Relaxed surfaces of HfNb2C3 (C2/m)

Miller indices refer to the conventional cell with roughly a = 5.5 Å, b = 9.6 Å, c = 5.5 Å, beta = 109.5°. A slab's termination, or an adsorbate's site, needn't be the most stable one. Unless it was free, the lattice is the bulk crystal's, which may come from another functional.

A (10-1) slab (30 C, 10 Hf and 20 Nb atoms), relaxed in r2SCAN:
60
Lattice="6.4103 0 0 0 9.6051 0 0 0 24.086" pbc="T T F"
C 1.647 0 7.503
C 4.763 0 7.522
C 1.63 3.221 7.5
C 4.788 3.225 7.496
C 1.63 6.384 7.5
C 4.788 6.38 7.496
Hf 0.003 1.615 7.566
Hf 0.003 7.991 7.566
Nb 3.21 1.606 7.67
Nb 3.204 4.803 7.685
Nb 6.388 4.803 7.678
Nb 3.21 7.999 7.67
C 3.208 1.588 9.733
C 6.398 1.595 9.748
C 3.208 8.018 9.733
C 6.398 8.01 9.748
Nb 1.534 0 9.832
Hf 1.579 3.194 9.831
Nb 4.837 3.171 9.814
C 3.229 4.803 9.752
C 6.382 4.803 9.771
Hf 1.579 6.411 9.831
Nb 4.837 6.434 9.814
Nb 4.851 0 9.851
C 4.82 0 12.024
Hf 3.197 1.607 12.043
Nb 6.402 1.622 12.043
C 4.8 3.209 12.026
Nb 3.197 4.803 12.043
Nb 6.402 4.803 12.043
C 4.8 6.396 12.026
Hf 3.197 7.999 12.043
Nb 6.402 7.983 12.043
C 1.574 0 12.062
C 1.595 3.209 12.06
C 1.595 6.396 12.06
Nb 1.544 0 14.234
Nb 4.86 0 14.254
C 6.407 1.595 14.338
Nb 1.557 3.171 14.272
Hf 4.815 3.194 14.255
C 0.013 4.803 14.315
C 3.166 4.803 14.334
Nb 1.557 6.434 14.272
Hf 4.815 6.411 14.255
C 6.407 8.01 14.338
C 3.187 1.588 14.353
C 3.187 8.018 14.353
Nb 3.185 1.606 16.416
Nb 0.007 4.803 16.408
Nb 3.19 4.803 16.401
Nb 3.185 7.999 16.416
Hf 6.392 1.615 16.52
Hf 6.392 7.991 16.52
C 1.632 0 16.564
C 4.747 0 16.583
C 1.606 3.225 16.59
C 4.765 3.221 16.586
C 1.606 6.38 16.59
C 4.765 6.384 16.586

A (131) slab (30 C, 10 Hf and 20 Nb atoms), relaxed in r2SCAN:
60
Lattice="7.1654 0 0 2.8723 8.589 0 0 0 24.1072" pbc="T T F"
C 3.908 1.063 7.486
C 6.853 2.527 7.522
C 5.388 5.398 7.504
C 8.241 6.767 7.517
C 3.978 8.225 7.515
Hf 6.096 0.351 7.569
Hf 4.659 3.231 7.576
C 2.473 3.945 7.552
Nb 1.796 1.798 7.687
Nb 7.546 4.655 7.695
Nb 3.21 6.086 7.699
Nb 6.089 7.51 7.691
C 1.789 1.806 9.748
C 7.553 4.649 9.74
C 6.08 0.353 9.769
C 4.651 3.218 9.759
Nb 2.565 3.907 9.847
Hf 5.372 5.354 9.848
C 3.209 6.079 9.768
Nb 8.253 6.881 9.834
C 6.103 7.522 9.761
Hf 3.931 8.245 9.843
Nb 3.99 1.079 9.854
Nb 6.716 2.452 9.854
C 3.948 1.077 12.032
C 2.512 3.935 12.047
Nb 3.208 6.086 12.018
C 8.238 6.802 12.034
Nb 6.102 0.35 12.089
Hf 1.787 1.787 12.057
C 6.798 2.502 12.06
Nb 4.655 3.218 12.054
Hf 7.523 4.649 12.051
C 5.362 5.359 12.075
Nb 6.091 7.513 12.054
C 3.945 8.223 12.073
C 6.101 0.357 14.339
Hf 3.938 1.083 14.26
Nb 6.745 2.529 14.261
C 4.659 3.218 14.348
Nb 2.594 3.984 14.253
Nb 5.32 5.357 14.253
C 3.23 6.084 14.338
Hf 8.251 6.78 14.264
C 6.08 7.503 14.346
Nb 3.93 8.144 14.273
C 1.757 1.787 14.367
C 7.521 4.63 14.359
Nb 6.1 0.351 16.408
Nb 1.764 1.781 16.412
Nb 7.514 4.638 16.421
Nb 6.093 7.516 16.416
Hf 4.651 3.205 16.531
Hf 3.214 6.085 16.538
C 3.922 1.038 16.604
C 6.837 2.491 16.555
C 2.457 3.909 16.585
C 5.402 5.373 16.621
C 8.204 6.8 16.592
C 3.941 8.258 16.59
